Relaxed structures: F-43m ZnS(110) on Cmcm Ta3N5(001)

2 cells of ZnS(110) on 2 of Ta3N5(001), with [1-10] along [100]; the film is strained by +2.0% and −4.7% in the plane and +1.9% along its normal. The learned potential PET-MAD placed the film on the substrate, for up to three pairs of terminations. DFT then relaxed up to 6 Å on each side of the interface, with the rest of the substrate held and the rest of the film rigid, and the same atoms of each slab alone.

The interface (50 N, 20 S, 30 Ta and 20 Zn atoms), relaxed in r2SCAN+rVV10:
120
Lattice="3.874 0 0 0 10.2404 0 0 0 57.6" pbc="T T F"
N 1.934 2.02 7.023
N 3.871 7.14 7.023
Ta 3.871 1.461 7.289
Ta 1.934 6.581 7.289
N 1.935 4.817 7.746
N 3.872 9.937 7.746
Ta 1.936 3.241 8.849
Ta 3.873 8.361 8.849
N 3.873 2.507 8.958
N 1.936 7.627 8.958
N 1.939 4.658 10.356
N 0.002 9.778 10.356
N 1.937 1.987 10.76
N 3.873 7.107 10.76
Ta 0.002 1.381 10.958
Ta 1.94 6.501 10.958
Ta 1.937 3.752 12.17
Ta 0 8.872 12.17
N 0 3.158 12.31
N 1.937 8.278 12.31
N 0 0.482 12.778
N 1.937 5.602 12.778
Ta 0 2.016 14.122
N 1.937 2.694 14.122
Ta 1.937 7.136 14.122
N 0 7.814 14.122
N 0 0.482 15.466
N 1.937 5.602 15.466
N 0 3.158 15.933
N 1.937 8.278 15.933
Ta 1.937 3.752 16.073
Ta 0 8.872 16.073
Ta 0 1.369 17.306
Ta 1.937 6.489 17.306
N 1.937 1.963 17.446
N 0 7.083 17.446
N 1.937 4.639 17.914
N 0 9.759 17.914
N 0 2.426 19.258
Ta 1.937 3.104 19.258
N 1.937 7.547 19.258
Ta 0 8.224 19.258
N 1.937 4.639 20.602
N 0 9.759 20.602
N 1.937 1.963 21.069
N 0 7.083 21.069
Ta 0 1.369 21.209
Ta 1.937 6.489 21.209
Ta 1.937 3.752 22.442
Ta 0 8.872 22.442
N 0 3.158 22.582
N 1.937 8.278 22.582
N 0 0.482 23.05
N 1.937 5.602 23.05
Ta 0 2.016 24.394
N 1.937 2.694 24.394
Ta 1.937 7.136 24.394
N 0 7.814 24.394
N 0 0.482 25.738
N 1.937 5.602 25.738
N 0 3.158 26.205
N 1.937 8.278 26.205
Ta 1.937 3.752 26.345
Ta 0 8.872 26.345
Ta 0.023 1.384 27.55
Ta 1.914 6.504 27.55
N 1.966 1.971 27.671
N 3.845 7.091 27.671
N 1.934 4.667 28.235
N 0.003 9.787 28.235
N 0.066 2.456 29.44
N 1.872 7.576 29.44
Ta 2.004 3.108 29.579
Ta 3.807 8.228 29.579
Ta 0.08 1.129 31.049
N 2.034 1.566 30.98
Ta 1.857 6.249 31.049
N 3.777 6.686 30.98
N 1.966 4.355 31.141
N 3.846 9.476 31.141
Zn 2.276 3.601 32.933
Zn 3.535 8.721 32.933
S 0.336 2.27 33.22
S 1.601 7.39 33.22
S 2.888 4.779 34.953
S 2.924 9.899 34.952
Zn 0.964 0.929 35.056
Zn 0.974 6.05 35.056
S 1.006 2.246 36.939
Zn 2.942 3.521 36.898
S 0.933 7.367 36.939
Zn 2.871 8.641 36.898
Zn 0.97 0.945 38.853
S 2.907 4.785 38.853
Zn 0.97 6.065 38.853
S 2.907 9.906 38.853
S 0.97 2.225 40.787
Zn 2.907 3.505 40.787
S 0.97 7.346 40.787
Zn 2.907 8.626 40.787
Zn 0.97 0.945 42.721
S 2.907 4.785 42.721
Zn 0.97 6.065 42.721
S 2.907 9.906 42.721
S 0.97 2.225 44.655
Zn 2.907 3.505 44.655
S 0.97 7.346 44.655
Zn 2.907 8.626 44.655
Zn 0.969 0.933 46.563
S 2.906 4.767 46.609
Zn 0.969 6.054 46.563
S 2.906 9.888 46.609
S 0.968 2.229 48.495
S 0.968 7.349 48.495
Zn 2.906 3.515 48.6
Zn 2.906 8.636 48.6
Zn 0.965 0.571 50.044
Zn 0.965 5.691 50.044
S 2.903 4.681 50.591
S 2.903 9.801 50.591

The strained slab of F-43m ZnS(110) alone (20 S and 20 Zn atoms), relaxed in r2SCAN+rVV10:
40
Lattice="3.874 0 0 0 10.2404 0 0 0 30.72" pbc="T T F"
S 0.969 2.106 6.522
S 0.969 7.226 6.522
Zn 2.905 3.115 7.069
Zn 2.905 8.235 7.07
Zn 0.971 0.941 8.515
Zn 0.971 6.06 8.515
S 2.907 4.773 8.622
S 2.906 9.894 8.622
S 0.97 2.192 10.509
S 0.971 7.313 10.509
Zn 2.908 3.476 10.552
Zn 2.908 8.597 10.552
Zn 0.972 0.93 12.46
S 2.909 4.771 12.46
Zn 0.972 6.051 12.46
S 2.909 9.891 12.46
S 0.972 2.211 14.395
Zn 2.909 3.491 14.395
S 0.972 7.331 14.395
Zn 2.909 8.611 14.395
Zn 0.972 0.93 16.328
S 2.909 4.771 16.328
Zn 0.972 6.051 16.328
S 2.909 9.891 16.328
S 0.972 2.211 18.263
Zn 2.909 3.491 18.263
S 0.972 7.331 18.263
Zn 2.909 8.611 18.263
Zn 0.972 0.919 20.17
S 2.908 4.753 20.216
Zn 0.972 6.039 20.17
S 2.908 9.873 20.216
S 0.97 2.214 22.102
S 0.97 7.334 22.102
Zn 2.908 3.501 22.207
Zn 2.908 8.621 22.207
Zn 0.967 0.556 23.651
Zn 0.967 5.676 23.651
S 2.905 4.666 24.198
S 2.905 9.787 24.198
